Relaxed structures: amorphous Sn54Mg25Hf16In5 oxide

A learned potential made each cell by melting and quenching, and DFT then relaxed it at 0 K.

A cell of the glass, with its volume free (Hf6In2Mg9O64Sn20), relaxed in r2SCAN+rVV10:
101
Lattice="10.7836 0 0 0 10.7836 0 0 0 10.7836" pbc="T T T"
O 6.266 4.416 0.018
Sn 7.829 5.738 0.06
O 9.352 6.99 0.129
Sn 1.011 2.895 0.347
O 5.664 0.019 0.423
Sn 4.278 4.298 0.549
O 4.211 6.359 0.533
O 2.713 10.097 0.499
O 1.428 7.128 0.621
O 4.898 2.323 0.674
O 2.269 4.484 0.677
Hf 9.283 0.237 0.8
O 7.729 1.782 0.95
Sn 10.522 8.015 1.419
O 6.402 8.1 1.443
O 10.485 3.84 1.592
O 1.61 1.871 2.005
O 7.895 5.155 1.99
Mg 2.243 6.054 2.133
O 10.499 9.972 2.055
Mg 1.573 10.703 2.095
Sn 6.11 1.065 2.211
Mg 8.625 3.261 2.225
Mg 5.159 6.757 2.191
O 4.893 4.683 2.466
O 7.958 10.627 2.539
O 8.896 7.797 2.916
O 9.77 1.714 2.969
Sn 7.028 8.882 3.148
O 0.73 7.521 3.183
Sn 0.524 3.111 3.327
O 5.539 10.243 3.33
O 4.486 1.861 3.434
O 7.076 2.498 3.422
O 3.646 7.033 3.405
O 1.707 4.775 3.526
O 2.485 9.935 3.568
Sn 8.253 5.991 3.764
O 6.34 7.128 3.926
Hf 5.362 3.572 4
O 9.352 4.148 4.114
Sn 8.984 0.438 4.267
Sn 2.281 8.127 4.394
Mg 10.123 8.319 4.52
In 3.919 0.178 4.609
O 6.91 4.891 4.808
O 8.032 9.441 4.949
O 10.603 10.351 4.887
O 1.225 2.744 5.141
O 4.245 4.609 5.286
O 9.13 6.794 5.404
Sn 8.081 3.376 5.523
Sn 2.131 4.545 5.489
Hf 4.852 6.797 5.46
O 3.838 8.709 5.63
O 2.808 6.513 5.823
O 0.846 8.291 5.849
O 8.356 1.438 5.853
O 5.227 0.325 6.21
O 6.162 2.949 6.19
O 2.423 0.287 6.335
O 5.942 8.145 6.541
O 0.745 5.34 6.651
Sn 0.558 10.147 6.765
Sn 7.78 8.82 6.931
O 3.009 3.313 7.084
O 9.044 4.046 7.18
Sn 9.736 5.981 7.179
Mg 6.676 1.186 7.28
Mg 1.631 7.155 7.317
Hf 4.553 9.641 7.349
O 5.182 5.887 7.361
Sn 4.886 3.898 7.488
O 9.589 9.523 7.564
O 0.329 1.332 7.759
Hf 2.318 1.636 7.843
O 8.348 7.21 7.98
O 1.891 9.216 8.093
O 6.603 10.011 8.134
O 3.807 0.367 8.595
O 0.081 6.837 8.612
O 8.094 1.746 8.667
O 5.549 2.373 8.652
Sn 9.812 2.702 8.704
O 2.637 6.85 9.017
O 0.541 3.851 9.346
O 4.113 4.572 9.293
Sn 4.638 6.568 9.309
Mg 9.621 8.313 9.285
O 4.512 8.639 9.288
O 6.584 6.935 9.811
O 2.41 1.957 9.938
O 8.507 4.032 9.891
Mg 1.222 5.682 9.867
Sn 2.072 8.621 10.013
Hf 6.929 2.659 10.078
In 6.446 9.037 10.308
Sn 3.913 0.745 10.536
O 10.297 1.599 10.501
O 0.177 9.192 10.457
O 8.41 9.689 10.498

A cell of the glass, with its volume free (Hf6In2Mg9O64Sn20), relaxed in r2SCAN+rVV10:
101
Lattice="10.7215 0 0 0 10.7215 0 0 0 10.7215" pbc="T T T"
Sn 4.388 6.564 0.337
O 3.827 0.259 0.48
O 8.246 3.508 0.625
O 2.348 6.068 0.633
Sn 1.244 4.367 0.712
Mg 8.868 9.836 0.849
O 10.489 5.757 0.908
O 5.03 4.818 1.033
Sn 0.982 7.638 0.975
O 8.766 1.029 1.127
O 0.247 2.648 1.127
O 5.921 2.245 1.208
O 6.115 9.764 1.225
O 0.004 9.391 1.328
O 7.745 5.975 1.481
Mg 3.845 3.486 1.938
Sn 5.117 0.598 1.995
Sn 7.819 2.418 2.297
O 2.247 8.555 2.277
O 8.282 8.609 2.267
O 4.827 7.234 2.369
O 1.905 3.917 2.624
Mg 5.997 5.495 2.68
Sn 8.89 6.775 2.865
O 0.141 7.265 2.916
O 1.845 0.49 2.992
Hf 6.417 8.605 2.987
Hf 0.583 2.082 3.126
O 4.094 1.878 3.181
O 6.936 3.922 3.349
Sn 0.62 9.539 3.293
O 6.685 1.204 3.498
O 4.601 9.869 3.487
O 9.455 2.837 3.632
Sn 3.474 8.016 3.741
O 7.019 6.779 3.849
O 10.178 0.375 3.885
O 4.422 4.381 3.896
O 2.35 6.465 4.439
Sn 5.649 2.756 4.455
O 9.36 5.853 4.547
Hf 3.102 0.67 4.651
O 1.853 2.482 4.673
O 7.2 9.414 4.652
Sn 2.577 4.397 4.757
O 2.283 9.277 4.835
O 10.413 8.659 4.968
Sn 0.347 6.777 5.131
O 4.85 7.699 5.255
Mg 9.021 10.002 5.278
Mg 7.618 5.526 5.402
In 9.123 2.704 5.687
O 0.854 4.908 5.728
O 4.355 1.988 5.795
O 7.037 3.148 5.853
Sn 6.053 9.236 6.233
O 4.218 10.217 6.226
O 1.874 0.523 6.307
O 3.563 4.7 6.624
O 6.496 0.494 6.727
O 9.289 0.741 6.665
O 8.826 4.551 6.866
O 6.356 5.802 6.944
Sn 4.471 6.528 6.937
O 0.116 2.837 6.986
Sn 2.473 9.414 7.029
O 10.537 6.827 7.182
O 8.173 9.064 7.181
O 2.686 7.468 7.271
Sn 0.425 0.985 7.556
Sn 10.68 4.764 7.637
Sn 4.675 1.077 7.687
O 0.54 9.63 7.733
In 7.039 3.837 7.821
O 5.452 8.198 7.847
Sn 7.836 0.163 8.229
O 2.887 2.014 8.256
Sn 9.833 8.335 8.454
Hf 3.333 3.917 8.61
O 5.281 2.942 8.657
O 1.615 4.98 8.749
O 3.401 10.279 8.682
Mg 6.714 6.886 8.789
O 8.182 2.055 8.864
O 4.188 5.801 9.031
O 5.974 0.106 9.138
Mg 2.224 6.872 9.101
O 8.621 6.993 9.295
O 0.468 1.276 9.527
O 10.023 4.108 9.541
O 6.987 4.985 9.54
O 8.991 9.907 9.573
O 0.579 7.704 9.743
Mg 2.463 1.187 10.09
Hf 4.819 9.472 10.138
O 3.287 8.125 10.322
Sn 9.567 2.205 10.371
O 5.904 7.689 10.415
Mg 6.13 3.56 10.58
Hf 8.711 5.422 10.556
O 2.824 3.287 10.668

A cell of the glass, with its volume free (Hf6In2Mg10O65Sn20), relaxed in r2SCAN+rVV10:
103
Lattice="10.8145 0 0 0 10.8145 0 0 0 10.8145" pbc="T T T"
O 4.98 6.066 0.126
Sn 8.91 6.863 0.093
O 5.078 9.3 0.423
O 1.274 9.065 0.906
Sn 3.691 1.881 1.031
O 10.79 2.945 1.046
Mg 6.193 4.447 1.097
Hf 10.432 10.217 1.068
O 7.529 2.837 1.212
O 7.318 6.501 1.331
Mg 6.674 10.215 1.342
O 10.472 6.622 1.419
Sn 1.724 7.118 1.528
Sn 5.225 7.482 1.459
Mg 3.25 9.8 1.511
Mg 9.148 3.88 1.554
O 2.674 5.342 1.802
O 4.785 3.328 1.878
O 8.656 10.25 1.99
O 3.445 8.007 2.191
O 2.397 2.748 2.342
O 4.018 0.49 2.506
O 0.588 0.389 2.64
O 5.401 5.704 2.802
O 6.402 8.433 2.814
Sn 0.58 2.475 2.943
Mg 7.596 2.029 2.951
O 6.622 0.361 3.158
O 8.671 5.06 3.18
Sn 3.651 4.303 3.284
O 9.403 2.53 3.384
Sn 7.177 6.452 3.39
O 1.153 7.313 3.449
Sn 10.285 6.308 3.515
O 0.381 4.447 3.747
O 8.801 7.701 3.685
Hf 7.966 9.613 3.842
Sn 4.945 1.294 4.099
O 6.283 2.901 4.113
In 0.683 10.613 4.641
O 3.557 2.7 4.693
O 3.406 5.561 4.88
O 9.513 10.07 4.936
O 0.691 2.152 5.049
Mg 2.306 7.228 5.009
Hf 9.735 3.721 5.099
O 6.704 6.854 5.343
O 2.793 0.111 5.539
O 6.788 9.665 5.474
O 7.897 4.452 5.622
O 9.995 5.921 5.551
O 1.052 8.71 5.613
O 3.802 8.378 5.825
O 5.589 1.157 5.947
O 8.513 1.856 6.073
Sn 6.683 2.917 6.117
Sn 5.683 8.357 6.394
Hf 2.271 1.849 6.516
Sn 8.267 6.295 6.51
O 0.504 0.176 6.777
Mg 10.122 9.264 6.775
Mg 7.083 0.272 6.867
Sn 3.758 5.306 6.858
Sn 2.397 9.405 6.918
O 5.405 4.092 7.049
O 10.146 3.645 7.095
O 2.129 6.503 7.083
O 2.94 3.516 7.275
O 8.475 8.142 7.258
Sn 9.943 1.52 7.543
O 5.245 6.785 7.548
O 8.835 10.619 7.89
O 6.07 9.611 8.044
O 3.754 1.144 8.093
O 6.53 1.964 8.108
O 7.769 5.234 8.134
O 1.032 1.942 8.263
O 0.827 8.741 8.331
Hf 4.565 2.926 8.675
O 3.301 9.409 8.684
Sn 1.1 6.744 8.752
Sn 9.563 4.494 8.879
O 4.019 5.025 8.892
O 9.951 6.551 8.951
Sn 7.931 9.213 9.05
Sn 5.992 5.818 9.161
O 9.327 2.465 9.311
O 0.705 4.543 9.459
Hf 4.768 10.575 9.484
O 7.225 7.422 9.733
Mg 1.658 9.947 9.797
O 6.1 3.945 9.923
In 7.327 2.088 10.095
Sn 0.886 2.592 10.126
O 7.077 10.69 10.223
O 2.891 3.049 10.346
O 5.148 1.598 10.387
O 2.175 6.792 10.387
O 0.28 0.551 10.452
O 9.362 8.838 10.544
O 8.802 4.874 10.7
Mg 3.18 5.085 10.685
O 3.048 0.208 10.793

A cell of the glass, with its volume free (Hf6In2Mg9O64Sn20), relaxed in r2SCAN+rVV10:
101
Lattice="10.8469 0 0 0 10.8469 0 0 0 10.8469" pbc="T T T"
O 6.508 2.822 0.107
Sn 7.836 7.142 0.31
Mg 4.676 3.685 0.53
Sn 2.57 5.963 0.541
O 2.4 9.877 0.497
O 9.71 2.059 0.58
Mg 8.686 3.788 0.827
Sn 0.866 2.723 1.048
O 6.562 8.495 1.066
O 5.123 0.171 1.155
O 7.772 0.231 1.17
Sn 9.803 0.169 1.448
O 1.517 7.404 1.389
O 7.739 5.537 1.5
O 2.918 2.498 1.63
O 10.537 9.071 1.719
Mg 2.894 0.377 1.799
Sn 6.456 1.72 1.843
O 10.583 4.145 1.974
O 0.791 0.951 2.069
O 3.202 5.348 2.443
O 7.905 2.956 2.532
O 5.275 3.396 2.463
Mg 5.992 9.52 2.696
Sn 1.04 8.402 3.056
O 4.353 8.58 3.235
O 9.502 0.032 3.418
Hf 3.376 3.435 3.398
Hf 7.187 4.632 3.4
O 6.249 0.59 3.477
O 2.08 10.127 3.601
O 1.464 2.951 3.861
Sn 10.496 4.024 3.949
O 5.975 6.184 3.941
Sn 4.023 6.609 3.851
O 7.18 8.832 4.129
In 0.541 0.919 4.19
O 8.872 5.154 4.286
O 2.25 7.452 4.342
O 10.453 8.087 4.345
O 4.076 2.007 4.67
Sn 8.974 9.425 4.715
O 9.917 2.381 4.919
O 3.616 4.884 5.036
Sn 3.387 9.198 4.973
Sn 6.093 1.612 5.124
O 6.402 3.556 5.055
O 0.59 5.144 5.227
Hf 6.573 7.504 5.635
O 4.525 7.643 5.697
Mg 10.286 6.66 5.841
O 10.149 10.626 5.841
O 1.605 0.798 5.943
O 4.601 10.55 5.867
O 7.541 0.458 6.004
O 8.643 7.833 6.008
Sn 3.425 1.295 6.478
Sn 9.127 1.588 6.537
Mg 5.196 4.515 6.507
Sn 2.094 4.933 6.535
O 2.246 9.157 6.64
O 6.749 5.838 6.718
O 5.407 1.66 7.142
O 3.182 3.208 7.113
O 1.087 6.641 7.101
O 6.709 8.684 7.309
Mg 6.12 10.5 7.381
O 8.061 2.95 7.48
Hf 0.676 10.406 7.452
O 3.624 5.84 7.679
O 9.394 6.081 7.72
O 10.099 9.059 7.937
O 10.436 1.243 7.967
Sn 2.543 7.597 7.996
O 1.012 4.078 8.084
Hf 8.497 7.983 8.119
Sn 7.865 4.817 8.209
O 2.611 0.683 8.279
O 5.924 4.183 8.472
Sn 6.01 2.243 9.044
Sn 2.299 2.82 9.022
O 1.537 9.257 9.008
Mg 5.12 6.191 9.063
O 4.065 8.238 9.118
O 7.482 0.799 9.2
O 5.175 10.742 9.216
In 10.793 5.482 9.283
O 7.135 6.471 9.369
Mg 9.511 1.252 9.645
Sn 3.34 10.109 9.647
O 4.113 2.592 9.807
O 9.088 4.333 9.8
O 1.58 6.842 9.777
O 7.877 8.905 9.82
O 1.197 1.739 10.197
O 9.803 7.214 10.395
O 10.227 10.383 10.425
Hf 6.635 10.197 10.61
O 1.569 4.335 10.736
O 4.354 5.536 10.745
Sn 0.473 8.662 10.692

A cell of the glass, with its volume free (Hf6In2Mg9O64Sn20), relaxed in r2SCAN+rVV10:
101
Lattice="10.7334 0 0 0 10.7334 0 0 0 10.7334" pbc="T T T"
O 9.827 2.597 0.12
In 1.254 9.841 0.105
O 8.025 7.525 0.218
Sn 7.91 3.46 0.438
Hf 6.333 0.566 0.47
O 0.535 5.273 0.451
O 5.506 9.419 0.789
O 2.148 1.092 0.87
O 3.931 3.526 1.124
O 2.98 6.209 1.061
Sn 4.138 7.951 1.129
Mg 9.377 6.176 1.245
O 10.532 10.534 1.444
O 6.613 2.328 1.503
Sn 0.222 1.758 1.565
Hf 7.09 8.659 1.825
O 4.683 0.856 1.937
O 2.712 9.296 1.91
O 7.901 4.621 2.09
O 5.693 7.14 2.132
O 0.738 7.299 2.096
Sn 1.366 5.378 2.329
O 1.098 3.348 2.404
O 7.61 10.525 2.486
Sn 5.013 2.756 2.712
O 8.373 7.387 2.699
O 9.345 2.017 2.794
Sn 2.98 0.365 2.897
O 10.138 5.335 3.047
Mg 6.706 5.881 3.193
Mg 9.572 10.717 3.238
O 1.1 1.018 3.47
In 1.587 8.381 3.648
O 5.876 9.179 3.639
Hf 8.944 3.734 3.675
O 5.303 4.517 3.654
O 3.407 2.126 3.852
O 2.42 4.68 3.937
O 3.419 7.296 4.04
O 5.973 1.857 4.249
Sn 9.546 7.041 4.226
O 10.387 9.112 4.217
Sn 6.758 0.092 4.394
Hf 1.578 2.831 4.456
O 2.931 9.868 4.615
O 8.023 5.595 4.672
O 0.687 6.776 4.841
Hf 4.011 5.504 4.909
O 8.599 0.141 5.08
O 10.499 3.49 5.087
Sn 4.618 8.579 5.097
O 7.972 3.009 5.294
O 5.694 6.804 5.348
Mg 6.064 3.01 5.821
O 8.552 8.007 5.781
O 5.542 10.184 5.978
Sn 9.757 9.683 6.232
O 4.558 4.185 6.347
O 0.56 0.333 6.353
O 2.498 5.693 6.463
O 1.994 2.876 6.574
O 9.612 5.648 6.65
Hf 7.45 6.411 6.561
Mg 2.11 9.745 6.58
Sn 9.177 3.689 6.7
Sn 0.69 6.516 6.818
O 3.532 8.331 6.855
O 0.566 8.489 7.063
O 5.958 1.831 7.346
O 7.431 4.44 7.495
Sn 3.048 4.24 7.745
Sn 4.957 0.249 7.823
O 2.942 0.387 7.778
Sn 1.152 1.503 7.885
O 5.891 6.441 7.956
O 10.06 2.646 8.124
O 8.97 10.148 8.059
O 8.255 7.28 8.348
O 0.686 5.654 8.62
Sn 4.39 7.675 8.57
Mg 6.236 3.192 8.698
O 5.511 9.319 8.689
O 4.298 3.514 9.122
O 3.218 5.935 9.052
O 1.803 2.989 9.275
O 0.426 0.437 9.423
Mg 9.185 1.078 9.407
Sn 8.925 8.77 9.51
Mg 10.615 4.08 9.681
Sn 7.121 6.193 9.659
O 7.419 1.972 9.828
O 4.791 0.963 9.895
O 0.045 8.186 10.143
O 2.802 8.38 10.092
O 8.82 5.039 10.205
Sn 1.543 6.688 10.161
O 6.298 4.504 10.331
O 5.203 6.978 10.338
Sn 3.353 2.244 10.442
Mg 4.393 5.085 10.647
O 7.998 10.174 10.634

A cell of the glass, with its volume free (Hf6In2Mg9O64Sn20), relaxed in r2SCAN+rVV10:
101
Lattice="10.7621 0 0 0 10.7621 0 0 0 10.7621" pbc="T T T"
Mg 3.591 6.556 0.344
Hf 5.588 8.539 0.279
O 3.572 2.386 0.368
In 5.754 3.12 0.359
O 7.594 4.457 0.654
O 10.31 5.604 0.748
O 0.778 0.347 0.843
O 10.037 8.59 0.837
O 5.662 6.484 0.92
Sn 1.875 9.204 0.92
Mg 7.518 0.875 0.953
O 3.757 8.496 1.2
Sn 2.397 3.799 1.304
Sn 9.512 3.77 1.297
O 5.773 1.321 1.576
Mg 9.918 10.36 1.756
O 8.759 2.05 1.942
O 2.986 5.561 1.937
O 0.714 2.964 1.993
O 8.059 6.979 2.148
O 6.08 9.165 2.069
Sn 10.192 7.065 2.2
O 5.42 3.898 2.285
Sn 6.774 5.4 2.301
O 2.637 10.486 2.414
O 1.264 8.041 2.483
O 8.123 10.529 2.614
Hf 1.513 1.202 3.02
Mg 4.303 9.441 2.982
O 3.074 2.76 3.125
O 8.837 4.599 3.066
Sn 7.66 8.675 3.157
Hf 5.113 1.996 3.295
O 0.487 5.692 3.342
O 10.564 0.414 3.488
Sn 2.402 6.701 3.528
O 9.581 8.345 3.687
Sn 8.676 1.295 3.83
O 4.161 7.667 3.914
O 4.661 0.265 4.098
O 6.951 2.36 4.228
O 6.374 5.473 4.291
Sn 10.095 4.623 4.688
O 6.647 8.405 4.802
O 9.82 2.575 4.875
O 3.264 5.353 4.909
O 1.909 1.5 5.146
Sn 2.791 3.379 5.209
O 1.659 7.527 5.206
Hf 5.223 6.818 5.407
Mg 10.542 8.282 5.382
O 8.584 0.102 5.502
O 4.649 2.666 5.497
Sn 6.795 3.817 5.597
O 1.041 4.185 5.676
O 10.484 6.284 5.944
Mg 4.178 0.546 5.957
O 8.53 4.698 6.004
In 10.543 1.06 6.187
O 0.517 9.909 6.329
Sn 7.454 9.408 6.454
O 5.628 5.083 6.636
Hf 1.82 6.052 6.568
O 8.896 8.063 6.661
O 3.736 6.985 6.825
O 5.877 10.689 6.762
O 6.1 7.933 7.091
O 3.308 9.98 7.291
O 6.758 2.763 7.42
O 2.913 4.042 7.356
Sn 9.149 6.191 7.449
Sn 4.842 3.771 7.913
O 9.901 1.87 8.001
O 1.505 7.447 8.038
Sn 4.437 8.478 7.98
Hf 1.444 9.378 7.962
O 0.318 5.108 8.157
O 7.893 10.134 8.345
O 4.506 1.786 8.39
Sn 6.43 0.821 8.457
Mg 1.371 3.51 8.624
O 8.043 5.135 8.67
Mg 8.476 3.197 8.753
O 1.645 1.601 9.038
O 9.791 7.263 9.106
O 10.668 9.958 9.074
O 4.567 7.428 9.59
O 5.249 4.537 9.67
O 5.205 10.339 9.744
Sn 3.386 0.883 9.798
Sn 10.542 1.089 9.849
Sn 0.587 6.178 9.837
Sn 8.996 8.995 9.783
O 2.517 9.866 9.817
O 7.14 1.969 9.934
Mg 6.833 5.913 10.013
O 7.316 8.002 10.143
O 1.979 4.611 10.249
O 9.98 3.013 10.25
O 8.95 0.054 10.747
O 1.796 7.408 10.701
